Relaxed structures from a DFT study of these cases:
- tetrakis(ethylmethylamido)hafnium adsorbed on dried amorphous SiO2, with strained, exposed Si and 1.4 free OH per nm²
- the reaction Hf(NEtMe)4 → Hf(NEtMe)3* + NEtMe* (with further changes of bonds, opening one of the surface's Si-O bonds; Hf(NEtMe)4 = tetrakis(ethylmethylamido)hafnium) on dried amorphous SiO2, with strained, exposed Si and 1.4 free OH per nm²
- the reaction O-H* + Hf(NEtMe)4 → O-Hf(NEtMe)3* + HNEtMe (Hf(NEtMe)4 = tetrakis(ethylmethylamido)hafnium) on dried amorphous SiO2, with strained, exposed Si and 1.4 free OH per nm²

They can include metastable forms and reference structures, such as a clean host or a free molecule. Learned potentials proposed many of the starting structures, and made any amorphous part.

A slab (C9H31HfN3O58Si29), relaxed in r2SCAN+rVV10 with the first 34 atoms held:
131
Lattice="12.0481 0 0 -0.1842 12.0409 0 0 0 32.5" pbc="T T F"
H 6.495 8.504 6
H 1.397 2.37 6.221
H 5.891 4.253 6.189
H 11.44 11.547 6.236
O 0.269 11.59 6.618
O 0.771 2.226 6.933
O 8.161 3.645 7.092
H 10.634 4.226 7.212
Si 6.606 3.958 7.436
Si 6.571 8.685 7.449
Si 0.771 0.764 7.654
O 7.192 10.182 7.744
H 2.94 4.14 7.884
Si 9.444 3.98 8.027
O 5.941 2.668 8.148
O 7.549 7.546 8.092
O 5.076 8.57 8.086
O 2.237 0.405 8.21
O 6.488 5.182 8.481
O 9.145 0.083 8.704
O 11.695 0.874 8.784
O 9.067 5.368 8.81
O 3.884 10.753 8.875
O 9.703 2.679 8.951
Si 7.654 6.183 8.968
Si 7.948 10.878 9
Si 3.326 0.06 9.346
Si 10.2 1.178 9.301
Si 4.285 9.267 9.312
O 8.806 9.659 9.647
O 2.968 8.441 9.835
O 6.863 11.426 10.101
O 5.329 9.28 10.562
O 2.308 11.819 10.685
Si 2.983 4.291 9.353
O 3.088 5.884 9.505
Si 5.341 2.503 9.634
O 4.485 1.14 9.651
O 4.336 3.694 10.01
O 1.748 3.641 10.203
O 6.592 2.637 10.648
O 7.395 6.397 10.555
Si 2.87 7.034 10.589
O 10.452 1.068 10.87
O 1.405 6.785 11.233
Si 9.11 9.523 11.277
O 9.163 3.241 11.543
O 4.099 7.115 11.655
O 10.524 10.164 11.728
Si 7.067 11.617 11.682
Si 7.729 2.515 11.763
Si 1.361 3.32 11.759
O 9.012 7.993 11.786
O 8.107 0.935 11.875
Si 10.449 2.291 11.92
O 11.804 3.147 11.864
Si 7.739 7.002 12.018
Si 5.049 8.413 11.952
O 7.954 10.335 12.085
Si 2.028 0.292 12.163
O 2.091 1.935 12.234
O 6.453 7.866 12.525
O 0.31 11.912 12.492
O 5.788 11.91 12.644
O 1.754 4.632 12.669
Si 1.179 6.176 12.721
O 4.305 9.378 13.006
Si 11.331 10.761 13.011
O 7.207 2.978 13.193
O 8.069 5.899 13.16
O 10.206 1.59 13.334
O 11.707 6.162 13.275
O 2.819 11.633 13.261
H 4.8 4.474 13.435
O 1.924 7.317 13.641
O 0.213 9.563 13.577
Si 3.604 10.423 14.023
H 3.801 5.793 14.063
O 10.248 11.328 14.141
Si 9.321 0.519 14.226
Si 6.259 0.062 14.277
C 4.51 5.014 14.34
O 7.691 11.697 14.326
Si 1.188 8.567 14.411
H 5.394 5.507 14.744
Si 7.522 2.651 14.753
Si 8.285 5.685 14.776
H 3.121 3.459 14.864
Si 11.434 6.3 14.9
O 2.466 9.542 14.868
O 4.857 11.148 14.862
O 6.25 1.561 14.981
O 9.825 6.133 15.106
O 8.805 1.743 15.238
H 0.867 0.832 15.288
O 7.834 4.171 15.285
C 3.896 4.062 15.359
O 0.095 7.754 15.359
H 11.646 2.043 15.484
O 7.303 6.648 15.636
H 7.455 7.594 15.58
H 4.662 3.342 15.691
O 0.132 5.126 15.675
C 0.305 1.417 16.031
H 3.64 1.204 16.28
N 3.307 4.715 16.524
H 2.374 11.855 16.464
H 11.775 0.701 16.638
H 4.624 6.374 16.738
N 1.157 2.242 16.855
Hf 1.375 4.25 16.944
C 3.063 0.621 16.999
C 4.27 5.489 17.281
H 5.162 4.888 17.52
H 3.759 0.158 17.702
C 2.061 1.506 17.729
H 1.327 6.743 17.803
H 3.829 5.825 18.222
H 10.9 6.562 18.17
H 2.616 2.234 18.341
H 1.479 0.898 18.44
N 0.99 4.934 18.794
C 0.923 6.391 18.768
H 11.583 8.051 18.841
C 11.568 6.963 18.935
H 1.596 6.811 19.532
H 11.151 6.717 19.913
H 0.844 3.257 20.026
C 0.699 4.338 20.077
H 11.714 4.512 20.401
H 1.363 4.732 20.86

A slab (C9H31HfN3O58Si29), relaxed in r2SCAN+rVV10 with the first 34 atoms held:
131
Lattice="12.0481 0 0 -0.1842 12.0409 0 0 0 32.5" pbc="T T F"
H 6.495 8.504 6
H 1.397 2.37 6.221
H 5.891 4.253 6.189
H 11.44 11.547 6.236
O 0.269 11.59 6.618
O 0.771 2.226 6.933
O 8.161 3.645 7.092
H 10.634 4.226 7.212
Si 6.606 3.958 7.436
Si 6.571 8.685 7.449
Si 0.771 0.764 7.654
O 7.192 10.182 7.744
H 2.94 4.14 7.884
Si 9.444 3.98 8.027
O 5.941 2.668 8.148
O 7.549 7.546 8.092
O 5.076 8.57 8.086
O 2.237 0.405 8.21
O 6.488 5.182 8.481
O 9.145 0.083 8.704
O 11.695 0.874 8.784
O 9.067 5.368 8.81
O 3.884 10.753 8.875
O 9.703 2.679 8.951
Si 7.654 6.183 8.968
Si 7.948 10.878 9
Si 3.326 0.06 9.346
Si 10.2 1.178 9.301
Si 4.285 9.267 9.312
O 8.806 9.659 9.647
O 2.968 8.441 9.835
O 6.863 11.426 10.101
O 5.329 9.28 10.562
O 2.308 11.819 10.685
Si 2.981 4.293 9.354
O 3.075 5.884 9.523
Si 5.341 2.504 9.635
O 4.484 1.141 9.652
O 4.336 3.696 10.008
O 1.747 3.634 10.199
O 7.395 6.399 10.554
Si 2.863 7.04 10.602
O 6.591 2.636 10.651
O 10.45 1.065 10.869
O 1.401 6.805 11.259
Si 9.113 9.524 11.274
O 9.167 3.237 11.543
O 4.096 7.121 11.667
O 10.53 10.164 11.715
Si 7.067 11.617 11.683
Si 7.731 2.515 11.764
Si 1.36 3.321 11.755
O 9.015 7.994 11.784
O 8.108 0.934 11.879
Si 10.452 2.287 11.921
O 11.805 3.144 11.859
Si 7.744 7.002 12.015
Si 5.053 8.416 11.954
O 7.957 10.336 12.084
Si 2.027 0.296 12.161
O 2.094 1.938 12.235
O 6.457 7.865 12.526
O 0.307 11.923 12.487
O 5.787 11.914 12.645
O 1.749 4.634 12.662
Si 1.177 6.177 12.742
O 4.321 9.386 13.012
Si 11.338 10.761 12.998
O 7.217 2.98 13.196
O 8.079 5.895 13.151
O 10.216 1.584 13.336
O 11.709 6.155 13.307
O 2.82 11.633 13.254
H 4.426 4.046 13.498
O 0.238 9.567 13.543
O 1.931 7.303 13.672
Si 3.606 10.43 14.02
O 10.242 11.312 14.124
Si 9.325 0.509 14.216
Si 6.258 0.072 14.279
H 3.823 5.507 14.303
O 7.687 11.695 14.323
Si 1.191 8.576 14.408
C 4.307 4.541 14.465
Si 7.539 2.646 14.754
Si 8.28 5.685 14.771
H 2.533 3.425 14.942
H 5.301 4.739 14.868
Si 11.424 6.327 14.93
O 2.475 9.543 14.864
O 4.847 11.169 14.867
O 6.257 1.571 14.983
O 9.807 6.164 15.118
O 8.814 1.727 15.239
H 0.994 0.857 15.307
O 7.869 4.162 15.287
C 3.495 3.675 15.42
O 0.076 7.797 15.354
H 7.259 7.553 15.455
H 4.016 2.716 15.568
O 7.237 6.606 15.603
O 0.127 5.194 15.751
H 1.355 11.459 16.19
C 0.919 0.315 16.255
H 11.748 12.03 16.378
N 3.223 4.295 16.714
H 10.732 1.829 17.045
H 5.001 5.438 16.978
Hf 1.263 4.363 17.171
H 2.445 1.411 17.303
C 1.377 1.199 17.411
N 0.677 2.464 17.498
C 4.415 4.646 17.458
H 5.078 3.773 17.571
H 1.689 6.941 17.687
C 11.311 2.35 17.816
H 10.861 3.348 17.915
H 11.296 7.316 18.153
H 1.26 0.643 18.356
H 4.14 4.987 18.457
H 0.252 8.7 18.601
C 1.275 6.793 18.7
H 11.156 1.832 18.773
C 0.026 7.658 18.838
N 1.053 5.367 18.902
H 2.056 7.153 19.388
H 11.678 7.623 19.854
C 0.67 5.002 20.246
H 0.609 3.915 20.328
H 11.743 5.413 20.539
H 1.409 5.355 20.98

A slab (C12H40HfN4O58Si29), relaxed in r2SCAN+rVV10 with the first 34 atoms held:
144
Lattice="12.0481 0 0 -0.1842 12.0409 0 0 0 32.5" pbc="T T F"
H 6.495 8.504 6
H 1.397 2.37 6.221
H 5.891 4.253 6.189
H 11.44 11.547 6.236
O 0.269 11.59 6.618
O 0.771 2.226 6.933
O 8.161 3.645 7.092
H 10.634 4.226 7.212
Si 6.606 3.958 7.436
Si 6.571 8.685 7.449
Si 0.771 0.764 7.654
O 7.192 10.182 7.744
H 2.94 4.14 7.884
Si 9.444 3.98 8.027
O 5.941 2.668 8.148
O 7.549 7.546 8.092
O 5.076 8.57 8.086
O 2.237 0.405 8.21
O 6.488 5.182 8.481
O 9.145 0.083 8.704
O 11.695 0.874 8.784
O 9.067 5.368 8.81
O 3.884 10.753 8.875
O 9.703 2.679 8.951
Si 7.654 6.183 8.968
Si 7.948 10.878 9
Si 3.326 0.06 9.346
Si 10.2 1.178 9.301
Si 4.285 9.267 9.312
O 8.806 9.659 9.647
O 2.968 8.441 9.835
O 6.863 11.426 10.101
O 5.329 9.28 10.562
O 2.308 11.819 10.685
Si 2.915 4.254 9.366
O 2.981 5.854 9.511
Si 5.339 2.52 9.647
O 4.491 1.14 9.656
O 4.285 3.681 10.004
O 1.679 3.591 10.231
O 7.368 6.47 10.527
Si 2.884 7.025 10.587
O 6.576 2.712 10.676
O 10.309 1.031 10.897
Si 9.256 9.545 11.209
O 1.455 6.822 11.325
O 10.765 10.034 11.475
O 4.177 7.053 11.584
O 9.069 8.038 11.744
Si 7.136 11.583 11.675
Si 1.285 3.235 11.788
O 9.086 3.165 11.84
Si 5.059 8.389 11.924
Si 7.56 2.584 11.954
O 11.743 2.968 11.977
Si 7.779 7.086 11.954
O 8.238 10.476 12.047
O 7.876 0.996 12.064
Si 10.345 2.134 12.092
Si 2.071 0.26 12.178
O 2.103 1.899 12.265
O 6.495 7.935 12.527
O 0.365 11.853 12.496
O 1.683 4.563 12.688
O 5.86 11.466 12.653
Si 1.209 6.128 12.764
Si 11.448 10.593 12.843
O 8.165 5.959 13.024
O 4.193 9.241 12.977
O 6.871 3.135 13.29
O 11.728 6.187 13.31
O 0.399 9.401 13.339
O 2.876 11.592 13.267
O 10.196 1.345 13.492
O 2.001 7.151 13.785
O 10.293 10.983 13.908
Si 3.619 10.342 14.009
Si 6.146 11.846 14.237
Si 1.269 8.512 14.37
Si 9.456 0.207 14.471
O 7.753 11.486 14.504
Si 8.329 5.756 14.63
O 6.172 1.32 14.711
Si 7.244 2.744 14.877
Si 11.39 6.436 14.897
H 6.849 7.405 14.877
O 2.481 9.504 14.896
O 4.894 10.934 14.879
O 8.135 4.23 15.057
O 9.8 6.347 15.092
O 8.576 1.776 15.232
O 7.214 6.68 15.392
O 0.111 7.843 15.354
H 9.07 9.454 15.467
H 0.032 0.465 15.595
O -0.035 5.232 15.813
H 0.919 5.24 15.916
H 11.158 1.931 15.957
N 10.068 0.11 16.206
C 11.33 0.9 16.266
H 11.145 10.461 16.259
H 4.965 1.599 16.352
C 9.158 9.72 16.518
N 6.644 2.865 16.663
C 10.212 10.789 16.729
H 4.566 3.255 16.817
H 6.26 4.937 16.9
H 8.178 10.036 16.873
C 5.262 2.424 16.983
H 10.256 3.671 16.986
H 5.48 11.646 17.043
H 9.455 8.823 17.065
Hf 8.418 1.364 17.235
H 11.717 0.883 17.286
H 7.888 4.451 17.283
C 6.85 4.159 17.393
H 6.118 10.209 17.841
H 10.424 10.912 17.798
H 5.189 2.124 18.029
C 5.944 11.288 17.958
C 10.256 3.64 18.08
H 0.141 4.556 18.205
N 7.18 11.997 18.223
H 0.203 2.791 18.27
H 9.754 4.565 18.407
N 9.468 2.493 18.54
C 11.691 3.669 18.594
H 5.217 11.421 18.768
C 6.499 4.109 18.873
H 5.425 4.102 19.055
H 8.178 10.371 19.108
C 7.929 11.419 19.336
H 6.931 3.234 19.363
H 6.909 4.997 19.357
H 8.897 11.936 19.422
H 11.725 3.714 19.683
C 9.4 2.445 19.993
H 8.593 1.796 20.329
H 10.331 2.085 20.447
H 9.201 3.446 20.399
H 6.35 10.807 20.692
C 7.209 11.478 20.68
H 7.031 0.446 20.891
H 7.879 11.175 21.486

A slab (H8O58Si29), relaxed in r2SCAN+rVV10 with the first 34 atoms held:
95
Lattice="12.0481 0 0 -0.1842 12.0409 0 0 0 32.5" pbc="T T F"
H 6.495 8.504 6
H 1.397 2.37 6.221
H 5.891 4.253 6.189
H 11.44 11.547 6.236
O 0.269 11.59 6.618
O 0.771 2.226 6.933
O 8.161 3.645 7.092
H 10.634 4.226 7.212
Si 6.606 3.958 7.436
Si 6.571 8.685 7.449
Si 0.771 0.764 7.654
O 7.192 10.182 7.744
H 2.94 4.14 7.884
Si 9.444 3.98 8.027
O 5.941 2.668 8.148
O 7.549 7.546 8.092
O 5.076 8.57 8.086
O 2.237 0.405 8.21
O 6.488 5.182 8.481
O 9.145 0.083 8.704
O 11.695 0.874 8.784
O 9.067 5.368 8.81
O 3.884 10.753 8.875
O 9.703 2.679 8.951
Si 7.654 6.183 8.968
Si 7.948 10.878 9
Si 3.326 0.06 9.346
Si 10.2 1.178 9.301
Si 4.285 9.267 9.312
O 8.806 9.659 9.647
O 2.968 8.441 9.835
O 6.863 11.426 10.101
O 5.329 9.28 10.562
O 2.308 11.819 10.685
Si 2.979 4.293 9.356
O 3.066 5.885 9.526
Si 5.342 2.505 9.635
O 4.484 1.142 9.652
O 4.336 3.698 10.005
O 1.748 3.639 10.209
O 6.596 2.64 10.645
O 7.391 6.404 10.551
Si 2.864 7.042 10.606
O 10.463 1.075 10.869
O 1.408 6.805 11.282
Si 9.111 9.526 11.276
O 9.171 3.242 11.546
O 4.1 7.122 11.667
O 10.526 10.165 11.725
Si 7.069 11.621 11.682
Si 7.735 2.516 11.76
Si 1.37 3.32 11.768
O 9.017 7.995 11.783
O 8.114 0.936 11.864
Si 10.458 2.294 11.925
O 11.811 3.156 11.877
Si 7.742 7.005 12.011
Si 5.054 8.419 11.955
O 7.954 10.336 12.084
Si 2.03 0.291 12.163
O 2.094 1.931 12.231
O 6.459 7.87 12.526
O 0.315 11.906 12.499
O 5.792 11.919 12.645
O 1.782 4.628 12.68
Si 1.204 6.166 12.762
O 4.317 9.383 13.014
Si 11.336 10.756 13.01
O 8.074 5.893 13.141
O 7.213 2.974 13.191
O 10.218 1.581 13.333
O 11.74 6.12 13.35
O 2.827 11.634 13.254
O 0.221 9.546 13.557
O 1.945 7.295 13.7
Si 3.612 10.434 14.023
O 10.254 11.318 14.143
Si 9.331 0.516 14.227
Si 6.262 0.076 14.279
O 7.693 11.703 14.321
Si 1.2 8.577 14.417
Si 7.533 2.647 14.753
Si 8.258 5.684 14.762
Si 11.401 6.345 14.949
O 2.471 9.556 14.866
O 4.857 11.165 14.866
O 6.254 1.572 14.985
O 9.797 6.151 15.101
O 8.814 1.739 15.237
O 7.839 4.169 15.277
H 7.244 7.569 15.414
O 0.098 7.781 15.377
O 7.231 6.626 15.585
O 0.01 5.18 15.866
H 0.867 5.356 16.258
